Relaxed structures: amorphous SiO2/HfO2 with an oxide layer of 75% Tc and 25% In

Each slab has the added oxide between SiO2 below and HfO2 above. Learned potentials melted, quenched and relaxed it. DFT then relaxed only its middle, for up to 12 steps.

A slab (Hf24In2O120Si24Tc6), relaxed in r2SCAN:
176
Lattice="10.5 0 0 0 10.5 0 0 0 32" pbc="T T F"
O 2.996 5.014 5.244
O 5.366 3.873 5.644
O 5.246 6.572 5.584
Si 4.455 5.193 5.947
O 0.257 4.085 6.208
O 7.318 8.254 6.179
Si 1.819 4.564 6.311
O 7.016 1.911 6.383
O 10.146 8.079 6.533
Si 5.887 7.631 6.669
O 3.101 0.407 6.765
O 2.465 3.141 6.832
Si 5.922 2.995 6.904
O 4.772 8.794 6.922
O 1.563 6.036 6.975
Si 8.675 8.676 7.017
O 8.685 10.321 7.065
Si 8.118 1.306 7.417
Si 0.922 7.451 7.414
O 2.119 8.527 7.351
Si 3.167 1.871 7.513
O 9.255 2.443 7.528
Si 3.418 9.474 7.498
O 4.248 5.209 7.604
O 4.739 2.2 7.661
Si 10.026 3.853 7.661
O 6.521 4.073 7.995
O 6.17 6.789 8.042
O 9.201 5.213 8.062
O 8.483 7.932 8.442
Si 5.619 5.339 8.515
O 7.323 1.287 8.832
O 0.644 3.569 8.815
O 0.328 7.123 8.907
O 2.486 1.594 8.968
Si 9.276 6.598 8.961
O 3.622 9.763 9.1
Si 1.532 2.646 9.804
O 5.993 9.523 10.049
O 5.558 5.206 10.072
Si 6.738 0.517 10.151
Si 4.526 10.256 10.317
O 5.267 1.238 10.418
O 8.608 6.279 10.367
O 0.513 1.744 10.685
O 2.447 3.637 10.739
O 7.751 0.334 11.392
Si 5.393 5.408 11.642
O 3.672 10.105 11.704
O 3.791 5.784 11.76
Si 8.201 6.72 11.867
Si 2.594 4.683 11.995
O 6.587 6.429 12.113
O 8.58 8.297 12.101
Si 0.309 1.548 12.287
O 1.117 5.267 12.3
O 5.536 3.983 12.412
O 9.905 0.247 12.63
Si 8.471 9.909 12.559
O 9.074 5.619 12.707
O 1.806 1.225 12.845
O 10.294 3.021 12.826
Si 3.259 0.563 12.955
Si 10.316 4.639 13.064
O 4.414 1.656 13.227
O 3.075 3.879 13.329
Si 4.554 3.245 13.48
O 2.97 7.293 13.851
O 7.773 9.904 14
O 7.927 3.627 14.137
O 3.196 10.132 14.317
O 0.014 4.887 14.695
O 5.39 8.287 14.773
O 5.201 3.526 14.95
Tc 3.666 8.451 14.854
O 8.68 7.098 15.148
Tc 6.975 3.376 15.498
O 0.8 7.488 15.636
In 7.345 8.79 15.645
Tc 10.108 6.33 15.75
O 7.185 1.789 15.991
O 3.141 8.211 16.407
O 7.42 4.445 16.702
O 10.04 2.796 16.919
O 6.963 7.441 17.145
O 5.014 5.603 17.177
O 7.508 10.109 17.22
O 9.952 5.87 17.336
O 5.186 1.257 17.931
O 2.046 2.045 17.923
Tc 5.643 6.804 18.184
Tc 0.367 2.211 18.285
O 4.782 8.324 18.342
Tc 6.741 0.71 18.386
O 10.279 0.693 18.743
O 7.703 2.03 18.745
O 2.939 10.134 19.206
O 3.846 6.269 19.352
O 4.005 3.537 19.474
O 0.264 3.317 19.631
O 6.436 6.311 19.615
In 3.465 1.561 19.691
O 1.437 7.273 19.812
O 6.496 10.32 19.819
Hf 3.143 8.321 19.854
Si 3.701 4.895 20.244
O 2.325 4.735 21.164
O 2.017 1.664 21.378
O 4.561 8.357 21.435
O 4.535 1.132 21.473
O 4.66 5.27 21.554
Hf 0.773 7.053 21.638
O 2.103 8.88 21.591
O 10.058 1.576 21.692
O 10.279 5.237 21.685
O 7.138 8.565 21.703
O 10.062 8.738 21.659
Hf 0.683 3.357 21.791
O 7.198 1.612 21.883
O 7.376 5.158 21.859
Hf 6.169 6.746 22.033
Hf 0.811 10.445 22.044
Hf 6.146 10.432 22.012
O 2.266 6.795 23.023
Hf 8.656 1.507 23.146
Hf 3.425 1.67 23.101
Hf 8.798 5.316 23.145
Hf 3.396 4.994 23.168
Hf 3.427 8.598 23.157
Hf 8.608 8.611 23.169
O 2.035 3.377 23.308
O 2.22 10.48 23.445
O 9.668 3.394 23.479
O 7.508 10.298 23.549
O 4.592 3.341 23.634
O 4.761 6.854 23.62
O 7.493 6.934 23.586
O 10.023 6.967 23.582
O 4.775 10.286 23.596
O 10.015 10.39 23.622
O 3.553 1.636 25.288
O 8.804 1.636 25.277
O 3.554 5.114 25.286
O 8.805 5.113 25.278
O 3.566 8.624 25.283
O 8.817 8.624 25.273
O 0.834 1.626 25.483
O 6.082 1.626 25.482
O 0.834 5.119 25.484
O 6.083 5.119 25.482
O 0.844 8.623 25.474
O 6.093 8.623 25.471
Hf 4.965 3.373 25.774
Hf 10.217 3.372 25.767
Hf 4.978 6.872 25.765
Hf 10.23 6.871 25.76
Hf 4.977 10.374 25.766
Hf 10.23 10.373 25.758
Hf 2.307 1.624 26.874
Hf 7.561 1.625 26.866
Hf 2.309 5.119 26.873
Hf 7.561 5.119 26.866
Hf 2.315 8.621 26.867
Hf 7.567 8.622 26.858
O 8.854 3.374 27.246
O 3.612 6.872 27.237
O 8.862 6.871 27.229
O 3.611 10.375 27.238
O 8.862 10.376 27.227
O 1.16 3.372 27.297
O 3.603 3.375 27.255
O 6.412 3.374 27.295
O 1.171 6.875 27.291
O 6.422 6.877 27.287
O 1.17 10.369 27.29
O 6.423 10.37 27.288

A slab (Hf24In2O120Si24Tc6), relaxed in r2SCAN:
176
Lattice="10.5 0 0 0 10.5 0 0 0 32" pbc="T T F"
O 10.183 8.895 5.365
O 0.717 1.18 5.588
O 9.416 6.224 5.636
O 10.373 3.712 5.714
O 7.665 4.291 5.986
O 4.187 0.811 6.083
O 5.076 3.48 6.128
Si 9.2 7.764 6.131
Si 0.645 10.102 6.06
O 7.568 8.087 6.185
O 2.205 9.547 6.216
O 2.51 2.918 6.265
Si 9.216 4.729 6.29
Si 0.905 2.618 6.391
O 4.89 8.663 6.538
Si 3.995 2.358 6.657
Si 6.223 4.49 6.734
O 5.842 6.102 6.695
Si 3.746 9.859 6.756
Si 6.169 7.696 6.994
O 10.27 10.38 7.394
O 9.73 7.758 7.666
O 9.373 4.705 7.92
O 0.59 2.769 8.011
O 4.166 2.169 8.277
O 6.368 3.982 8.261
Si 9.988 9.17 8.407
O 3.679 10.112 8.377
O 6.127 0.39 8.559
O 6.428 7.874 8.617
Si 10.389 3.931 8.933
Si 4.596 0.791 9.04
O 4.053 5.111 9.007
O 0.977 9.071 9.027
O 8.571 9.499 9.084
O 1.209 4.796 9.347
Si 5.593 4.709 9.488
Si 7.202 10.212 9.632
Si 2.655 5.388 9.815
O 2.468 6.99 9.78
O 6.629 5.861 9.927
Si 6.368 7.513 10.217
O 9.484 3.735 10.33
Si 1.389 8.082 10.267
O 4.372 0.99 10.616
O 6.359 9.2 10.575
O 7.709 0.852 10.697
O 5.359 3.824 10.839
O 0.114 7.344 10.912
O 4.967 7.244 11.076
O 10.345 2.946 11.24
O 2.892 4.754 11.303
O 7.737 7.448 11.339
O 2.083 9.079 11.35
In 9.304 6.075 11.68
Si 4.25 4.168 11.985
Si 4.476 1.219 12.216
Si 7.512 0.747 12.3
O 5.985 1.022 12.737
O 3.982 2.714 12.665
Si 4.865 7.013 12.658
Si 9.666 2.975 12.793
Si 2.77 9.187 12.779
O 3.57 0.069 12.932
O 8.402 1.955 12.927
Si 7.609 8.174 12.853
O 7.935 9.764 12.895
O 9.234 4.552 13.026
O 4.767 5.4 12.959
O 3.55 7.818 13.179
O 6.129 7.754 13.387
O 8.726 7.256 13.599
O 0.306 2.433 13.777
O 1.574 9.177 13.939
O 0.563 6.524 14.775
O 6.908 5.524 15.243
Hf 9.016 5.831 15.213
Tc 1.419 7.954 15.292
O 4.496 4.072 15.47
In 10.263 2.305 15.721
O 9.338 4.063 15.796
O 2.857 7.446 15.958
Tc 5.848 4.594 16.299
O 0.474 8.708 16.431
O 2.913 10.073 16.577
O 9.456 0.735 16.807
O 6.731 3.281 16.821
O 5.072 1.132 16.859
O 9.182 6.659 16.929
O 1.134 2.736 17.294
O 5.461 8.967 17.426
Tc 4.299 10.305 17.521
O 2.207 5.29 17.71
O 5.364 5.628 17.675
Tc 1.262 4.093 18.411
Tc 9.218 0.664 18.587
O 4.327 3.294 18.627
O 3.474 7.915 18.713
O 10.156 4.786 18.799
Hf 5.485 7.366 18.834
O 7.415 7.416 18.821
O 7.793 10.205 18.797
O 8.953 2.379 18.941
Hf 9.315 6.895 18.918
O 0.637 7.784 18.923
O 0.273 0.084 19.118
O 3.878 0.189 19.168
O 6.809 3.896 19.506
Si 2.122 7.76 19.55
O 1.956 3.537 19.83
Tc 5.087 4.1 19.884
O 5.242 5.912 20.428
Hf 8.656 3.813 20.457
O 2.193 6.461 20.501
O 2.151 9.168 20.525
O 5.639 8.469 20.58
O 8.934 5.795 20.668
O 9.136 8.367 20.675
O 9.026 0.417 20.848
O 5.845 0.446 20.88
Hf 7.401 9.584 21.102
Hf 0.235 9.608 21.163
Hf 4.072 9.742 21.198
O 4.798 3.214 21.405
O 10.11 3.045 21.481
O 7.546 2.779 21.868
Hf 5.801 1.702 22.419
Hf 5.586 6.836 22.406
Hf 9.114 6.88 22.405
O 0.483 8.06 22.378
O 3.862 8.132 22.368
Hf 9.223 1.64 22.485
Hf 2.106 6.656 22.477
O 7.344 8.161 22.491
O 0.26 0.289 22.767
O 4.111 0.46 22.752
O 7.43 0.373 22.876
O 0.365 5.644 22.893
O 3.923 5.657 22.901
O 7.347 5.692 22.868
O 2.154 1.581 24.534
O 5.653 1.579 24.535
O 9.159 1.584 24.536
O 2.152 6.831 24.533
O 5.656 6.828 24.53
O 9.164 6.833 24.534
O 2.15 4.304 24.731
O 5.652 4.301 24.727
O 9.153 4.304 24.727
O 2.154 9.554 24.734
O 5.653 9.551 24.728
O 9.155 9.554 24.733
Hf 0.404 0.169 25.02
Hf 3.903 0.167 25.019
Hf 7.403 0.166 25.02
Hf 0.402 5.421 25.017
Hf 3.901 5.416 25.013
Hf 7.402 5.416 25.015
Hf 2.149 2.831 26.12
Hf 5.65 2.83 26.119
Hf 9.153 2.833 26.12
Hf 2.154 8.08 26.119
Hf 5.653 8.078 26.117
Hf 9.156 8.082 26.122
O 0.403 1.539 26.493
O 3.901 1.534 26.492
O 7.399 1.535 26.491
O 0.399 3.981 26.546
O 3.902 3.976 26.541
O 7.401 3.977 26.542
O 0.403 6.787 26.493
O 3.904 6.782 26.486
O 7.404 6.784 26.486
O 0.405 9.23 26.55
O 3.905 9.224 26.544
O 7.402 9.226 26.545

A slab (Hf24In2O120Si24Tc6), relaxed in r2SCAN:
176
Lattice="10.5 0 0 0 10.5 0 0 0 32" pbc="T T F"
O 1.71 0.561 5.423
O 2.025 3.406 5.55
O 2.77 6.049 5.813
O 9.518 6.581 5.802
O 8.828 3.955 5.861
O 4.935 7.755 5.926
O 2.35 8.626 5.931
O 10.242 9.147 5.896
Si 1.447 2 6.144
O 10.325 1.927 6.266
Si 1.227 9.735 6.266
O 7.623 1.511 6.371
Si 3.375 7.465 6.381
Si 2.111 4.739 6.526
O 7.717 8.217 6.477
Si 8.882 2.516 6.638
Si 9.522 5.212 6.645
Si 9.323 7.994 6.585
Si 6.15 8.318 6.897
O 0.576 4.932 7.025
O 5.924 9.937 6.989
Si 6.875 0.625 7.537
O 2.175 1.933 7.601
O 3.033 4.495 7.822
O 1.116 10.161 7.856
O 8.635 5.38 8.013
O 3.365 7.484 8.006
O 9.944 7.774 8.091
O 8.842 2.826 8.236
O 5.944 7.46 8.277
O 8.086 10.448 8.382
O 5.98 1.523 8.53
Si 1.67 0.915 8.753
Si 8.258 4.146 8.988
Si 4.543 7.228 9.096
O 6.67 3.954 9.211
Si 3.388 4.424 9.387
Si 10.275 8.029 9.646
O 2.794 0.323 9.743
O 0.764 1.872 9.747
Si 5.804 2.657 9.664
O 4.276 3.118 9.7
O 4.244 5.765 9.744
Si 8.495 10.294 9.927
O 9.924 9.576 9.988
O 1.292 7.824 10.227
O 2.058 4.182 10.292
O 4.593 8.312 10.271
O 8.908 4.308 10.427
O 9.336 7.105 10.608
O 8.59 1.195 10.721
O 7.391 9.368 10.689
Si 1.331 2.87 10.937
O 6.207 2.098 11.136
Si 2.681 0.404 11.375
O 2.361 1.932 11.798
Si 1.583 8.258 11.799
Si 4.401 8.729 11.813
Si 7.562 1.633 11.909
O 1.515 9.884 11.884
O 4.087 10.32 11.911
O 0.223 3.411 11.973
Si 9.241 4.051 11.978
Si 9.415 7.061 12.238
O 3.09 7.872 12.306
Si 7.232 9.214 12.304
O 8.22 2.942 12.63
O 5.786 8.543 12.635
O 9.156 5.516 12.707
O 0.414 7.554 12.68
O 7.352 0.281 12.838
O 8.349 8.151 12.849
O 2.745 0.514 14.439
O 4.392 2.731 14.382
O 1.688 3.029 14.771
Tc 3.021 2.051 15.081
O 0.883 6.088 15.581
O 5.518 0.245 15.908
O 8.397 10.086 16.006
O 0.171 0.906 16.43
O 9.995 3.641 16.723
O 3.257 6.907 16.686
O 3.265 9.451 16.758
O 3.26 1.862 16.887
O 7.294 3.676 16.858
Tc 1.891 5.949 16.912
O 2.421 4.352 17.121
Tc 9.601 10.322 17.131
O 0.045 8.8 17.192
Tc 4.816 9.899 17.168
O 5.848 8.399 17.505
Tc 8.693 3.337 17.727
O 8.7 1.576 18.087
O 5.174 6.016 18.543
O 0.988 6.443 18.458
O 8.018 6.961 18.456
O 4.802 0.284 18.643
Hf 2.686 2.457 18.773
O 8.78 9.587 18.769
Tc 6.327 7.2 18.888
O 1.496 0.804 18.965
Hf 9.943 7.786 18.951
O 8.761 4.463 19.08
O 1.337 3.742 19.392
O 4.193 3.704 19.437
O 6.054 8.415 20.15
O 0.243 8.823 20.36
Hf 1.287 5.247 20.637
O 3.033 6.489 20.607
O 9.903 6.454 20.602
O 3.195 1.452 20.669
O 6.606 6.003 20.65
O 3.024 9.242 20.742
In 8.297 10.439 20.654
Hf 1.431 0.09 20.783
O 6.49 0.831 20.76
Hf 4.505 5.027 20.822
O 10.051 0.913 20.886
O 8.05 2.876 20.861
In 4.747 10.332 20.959
Hf 8.488 4.876 21.253
O 10.366 4.138 21.636
O 2.709 4.256 21.726
O 8.262 8.697 21.813
O 5.134 3.571 22.064
Hf 3.024 7.815 22.233
Hf 6.664 2.269 22.299
Hf 9.839 2.319 22.307
Hf 6.512 7.536 22.279
Hf 10.203 7.834 22.279
Hf 3.276 2.488 22.376
O 4.946 8.8 22.452
O 1.367 1.485 22.595
O 1.25 6.442 22.602
O 1.29 9.022 22.612
O 4.804 6.297 22.678
O 8.285 1 22.82
O 4.822 1.129 22.802
O 8.302 6.344 22.756
O 8.156 3.698 22.918
O 3.054 2.249 24.409
O 6.554 2.256 24.414
O 10.048 2.253 24.403
O 3.063 7.498 24.404
O 6.569 7.504 24.408
O 10.053 7.499 24.399
O 3.059 4.97 24.604
O 6.558 4.977 24.611
O 10.058 4.971 24.6
O 3.061 10.222 24.596
O 6.559 10.226 24.603
O 10.056 10.225 24.593
Hf 1.307 0.838 24.882
Hf 4.809 0.841 24.894
Hf 8.307 0.845 24.888
Hf 1.308 6.084 24.886
Hf 4.809 6.089 24.893
Hf 8.312 6.092 24.89
Hf 3.055 3.499 25.996
Hf 6.556 3.506 26
Hf 10.055 3.5 25.992
Hf 3.061 8.752 25.986
Hf 6.564 8.754 25.992
Hf 10.059 8.753 25.982
O 1.3 2.204 26.357
O 4.802 2.207 26.37
O 8.307 2.211 26.366
O 1.306 4.647 26.42
O 4.803 4.65 26.424
O 8.309 4.654 26.421
O 1.309 7.456 26.352
O 4.814 7.457 26.363
O 8.319 7.46 26.365
O 1.31 9.898 26.407
O 4.809 9.898 26.416
O 8.312 9.904 26.414

A slab (Hf24In2O120Si24Tc6), relaxed in r2SCAN:
176
Lattice="10.5 0 0 0 10.5 0 0 0 32" pbc="T T F"
O 8.546 9.016 5.353
O 9.991 1.163 5.55
O 8.214 6.169 5.583
O 1.482 3.083 5.978
O 9.409 3.753 5.996
Si 7.879 7.685 6.117
Si 9.007 10.452 6.105
O 6.736 4.058 6.179
O 7.59 0.715 6.321
Si 10.462 2.546 6.339
O 2.165 5.665 6.262
O 6.249 7.796 6.272
Si 8.198 4.75 6.426
O 4.088 3.887 6.599
O 3.49 7.952 6.565
Si 2.477 4.132 6.746
O 5.176 10.099 6.788
Si 4.969 8.501 7.01
Si 5.566 3.624 7.227
Si 2.273 7.023 7.16
O 0.841 7.789 7.209
Si 6.334 0.602 7.34
O 9.816 9.944 7.43
O 5.664 2.043 7.54
O 8.616 7.689 7.554
O 10.492 2.224 7.922
Si 10.016 8.405 7.931
O 8.33 4.993 8.042
O 2.137 4.033 8.331
O 5.89 4.426 8.626
O 4.992 8.235 8.599
O 6.987 0.029 8.705
O 2.608 6.528 8.685
Si 7.31 4.896 9.306
Si 0.041 1.687 9.421
Si 2.416 5.13 9.483
O 10.144 8.28 9.503
O 1.03 0.443 9.704
O 9.017 1.382 9.786
O 2.6 9.005 9.838
Si 4.179 8.631 9.961
Si 7.706 0.515 10.065
O 7.143 6.303 10.129
O 3.651 4.466 10.3
O 0.601 2.789 10.428
O 7.989 3.923 10.434
O 1.189 5.287 10.554
O 4.882 9.892 10.738
O 6.675 1.475 10.842
Si 1.668 9.942 10.811
Si 9.563 8.722 10.935
O 8.274 9.713 10.862
O 3.798 1.742 11.069
O 4.259 7.436 11.085
Si 3.699 3.312 11.447
Si 0.864 3.964 11.463
Si 7.579 6.726 11.647
O 0.394 9.315 11.635
O 9.044 7.41 11.705
Si 4.215 0.276 11.982
Si 8.355 4.022 12.026
O 5.179 3.526 12.142
O 2.591 10.41 12.074
Si 6.182 2.221 12.195
O 2.264 3.61 12.273
O 9.969 4.106 12.305
O 6.541 7.751 12.312
Si 4.937 7.819 12.507
O 7.706 5.402 12.571
O 7.599 2.802 12.812
O 5.328 1.056 12.969
O 4.502 9.26 13.202
O 4.549 6.784 13.713
O 0.421 3.285 14.44
O 0.756 5.92 14.404
In 4.485 8.224 15.17
O 0.425 8.411 15.271
Tc 1.04 6.908 15.7
Tc 0.865 3.071 16.013
O 2.802 6.947 16.046
O 6.58 7.238 16.062
O 1.15 1.427 16.151
O 2.256 4.134 16.457
O 3.826 1.844 16.86
O 10.068 3.633 17.049
O 4.652 8.862 17.076
O 0.252 6.317 17.211
O 5.188 5.237 17.287
Tc 6.509 6.338 17.479
O 8.058 5.63 17.737
O 1.714 9.092 17.716
O 9.441 9.1 17.886
In 3.057 5.285 18.054
O 6.691 2.226 18.206
Tc 3.419 1.883 18.462
O 1.745 2.029 18.555
Tc 0.375 8.996 18.75
Hf 9.965 5.005 18.786
O 6.084 7.384 18.778
O 3.807 0.256 19.047
Hf 4.315 8.733 18.975
O 3.916 3.493 19.055
O 3.196 7.061 19.102
O 8.919 3.306 19.267
O 1.407 4.685 19.349
O 0.55 7.464 19.581
Tc 7.248 2.807 19.686
O 0.616 10.323 19.864
O 6.528 4.302 19.954
O 9.275 5.593 20.496
O 5.541 9.293 20.555
O 6.034 1.768 20.715
O 8.411 1.553 20.827
O 2.942 8.918 20.938
O 8.535 9.149 20.856
O 3.341 1.892 21.011
O 3.574 5.367 21.025
Hf 2.276 3.729 21.118
Hf 2.14 6.928 21.166
Hf 7.111 10.467 21.273
Hf 1.957 0.39 21.429
O 0.852 2.28 21.515
O 1.135 5.139 21.974
O 0.466 7.519 22.14
Hf 9.708 5.586 22.415
O 5.661 7.199 22.443
Hf 4.552 8.864 22.439
Hf 9.631 1.825 22.453
Hf 4.774 2.013 22.54
Hf 9.57 8.855 22.505
O 0.379 0.012 22.553
O 5.812 3.705 22.611
Hf 4.814 5.433 22.606
O 5.72 0.114 22.759
O 8.945 3.688 22.864
O 3.162 7.178 22.933
O 3.194 0.139 22.977
O 8.357 0.173 22.99
O 3.241 3.585 22.967
O 8.538 7.144 23.03
O 4.404 1.905 24.624
O 9.656 1.908 24.633
O 4.403 5.41 24.626
O 9.653 5.411 24.633
O 4.405 8.908 24.625
O 9.655 8.907 24.632
O 1.876 1.913 24.824
O 7.128 1.915 24.824
O 1.875 5.412 24.821
O 7.127 5.414 24.824
O 1.877 8.912 24.823
O 7.129 8.914 24.826
Hf 2.992 0.162 25.11
Hf 8.244 0.163 25.117
Hf 2.99 3.663 25.109
Hf 8.242 3.663 25.116
Hf 2.991 7.162 25.109
Hf 8.243 7.163 25.118
Hf 0.408 1.912 26.216
Hf 5.655 1.911 26.21
Hf 0.408 5.412 26.215
Hf 5.655 5.412 26.21
Hf 0.408 8.911 26.215
Hf 5.655 8.912 26.211
O 1.554 0.163 26.636
O 4.362 0.16 26.582
O 6.802 0.165 26.637
O 9.614 0.159 26.59
O 1.554 3.663 26.637
O 4.361 3.66 26.58
O 6.802 3.663 26.637
O 9.612 3.664 26.589
O 1.555 7.161 26.636
O 4.362 7.164 26.581
O 6.802 7.162 26.638
O 9.613 7.164 26.591

A slab (Hf24In2O120Si24Tc6), relaxed in r2SCAN:
176
Lattice="10.5 0 0 0 10.5 0 0 0 32" pbc="T T F"
O 1.194 2.421 5.338
O 9.444 0.815 5.698
O 1.853 4.984 5.721
O 3.773 2.955 5.763
O 1.628 7.661 5.816
O 3.962 6.274 6.042
O 5.391 8.342 5.972
O 7.312 9.922 5.997
O 5.031 0.62 6.112
Si 2.246 3.444 6.056
O 1.341 10.381 6.117
Si 0.433 1.247 6.16
O 9.752 8.802 6.287
Si 2.404 6.354 6.411
O 6.418 5.698 6.543
Si 8.786 10.09 6.55
Si 0.856 8.887 6.554
Si 5.823 9.786 6.586
Si 4.861 2.137 6.67
O 6.269 3.005 6.683
Si 5.295 6.881 6.686
Si 6.443 4.4 7.535
O 0.125 1.775 7.663
O 2.088 3.343 7.655
O 2.34 6.485 8.04
O 4.353 1.982 8.222
O 1.108 8.76 8.152
O 5.719 9.681 8.214
O 8.699 10.322 8.165
O 5.27 7.155 8.288
O 5.158 4.375 8.531
Si 0.986 2.712 8.643
O 7.704 4.504 8.566
Si 1.553 7.498 9.054
Si 5.941 8.342 9.143
O 0.121 3.906 9.291
O 7.56 8.184 9.273
Si 4.602 3.069 9.363
O 0.366 6.582 9.604
Si 8.432 9.55 9.56
O 1.195 1.699 9.901
O 3.164 3.132 10.065
Si 7.737 4.637 10.194
Si 0.157 5.161 10.295
O 2.357 8.221 10.282
O 9.765 9.167 10.377
O 5.225 8.386 10.55
O 5.523 2.508 10.564
O 7.507 10.449 10.555
O 6.411 5.43 10.723
O 9.086 5.378 10.841
Si 2.462 1.862 10.879
O 3.082 0.37 10.989
O 7.882 3.226 10.972
O 1.193 4.954 11.507
Si 2.544 9.375 11.453
Si 6.57 2.715 11.792
O 3.816 4.929 11.877
Si 5.393 5.291 12.039
Si 10.089 9.118 11.987
O 1.109 9.673 12.149
Si 5.18 8.326 12.171
Si 7.442 10.412 12.194
O 2.269 2.651 12.284
Si 2.409 4.284 12.391
O 10.083 7.627 12.55
O 3.672 8.822 12.489
O 6.918 1.389 12.607
O 5.427 6.783 12.636
O 6.064 3.965 12.736
O 6.391 9.273 12.679
O 8.945 10.052 12.699
In 9.181 6.002 13.117
O 10.084 4.323 13.752
O 2.191 4.637 13.962
O 7.584 6.224 14.31
O 4.473 1.715 14.405
O 5.406 7.918 15.015
Tc 0.792 4.096 15.115
O 6.711 0.355 15.327
O 0.407 2.5 15.459
Tc 6.774 7.165 15.62
Tc 5.613 1.609 15.672
O 6.441 3.082 15.757
O 0.189 5.208 16.227
O 7.852 8.365 16.23
O 1.734 9.145 16.292
O 2.423 3.721 16.41
O 2.993 6.746 16.367
O 6.29 6.162 16.855
O 4.766 1.276 17.212
Tc 2.708 8.156 17.241
O 4.284 8.888 17.577
O 9.521 0.247 17.828
Tc 2.097 3.675 18.16
O 0.441 3.088 18.34
In 8.384 9.168 18.26
O 8.676 7.115 18.545
O 7.75 2.791 18.675
O 1.846 7.708 18.683
O 2.244 5.21 18.846
O 6.692 10.163 18.784
Hf 4.648 0.034 18.905
Hf 9.39 1.765 18.956
O 3.169 2.663 18.952
O 2.689 10.443 19.224
O 6.165 6.856 19.812
O 7.911 4.908 19.915
Tc 7.799 6.611 20.005
O 5.399 4.393 20.374
O 5.061 9.138 20.449
O 0.182 1.26 20.509
O 5.422 1.355 20.451
Hf 6.841 3.071 20.46
O 0.134 5.229 20.464
O 8.027 8.607 20.533
O 8.15 1.216 20.573
O 0.15 8.546 20.56
Hf 1.427 6.768 20.68
Hf 1.558 10.15 20.848
Hf 6.84 10.189 21.018
O 2.522 8.416 21.347
O 3.026 6.006 21.502
O 8.415 3.325 21.831
O 8.412 6.57 21.785
O 3.244 3.248 22.049
O 2.957 0.236 22.097
Hf 4.479 4.847 22.068
Hf 9.53 1.46 22.201
Hf 4.278 1.644 22.241
Hf 9.788 4.798 22.16
Hf 4.314 8.418 22.167
Hf 9.47 8.528 22.175
O 8.296 10.195 22.51
O 5.807 3.102 22.638
O 0.367 6.752 22.596
O 5.412 6.768 22.621
O 0.31 10.194 22.636
O 0.286 3.139 22.693
O 5.576 10.145 22.67
O 4.444 1.455 24.301
O 9.694 1.456 24.3
O 4.443 4.958 24.3
O 9.693 4.958 24.299
O 4.443 8.455 24.299
O 9.693 8.458 24.298
O 1.722 1.449 24.496
O 6.971 1.45 24.497
O 1.721 4.947 24.495
O 6.972 4.948 24.498
O 1.721 8.449 24.495
O 6.971 8.449 24.495
Hf 0.609 3.199 24.784
Hf 5.859 3.2 24.785
Hf 0.609 6.699 24.782
Hf 5.859 6.699 24.784
Hf 0.608 10.199 24.785
Hf 5.858 10.198 24.783
Hf 3.194 1.448 25.886
Hf 8.445 1.449 25.886
Hf 3.194 4.948 25.885
Hf 8.445 4.949 25.884
Hf 3.195 8.447 25.884
Hf 8.444 8.449 25.884
O 2.048 3.198 26.31
O 4.489 3.203 26.257
O 7.299 3.199 26.312
O 9.74 3.204 26.254
O 2.049 6.697 26.308
O 4.49 6.703 26.257
O 7.3 6.699 26.309
O 9.74 6.704 26.255
O 2.049 10.198 26.31
O 4.49 10.2 26.256
O 7.299 10.199 26.308
O 9.74 10.204 26.258
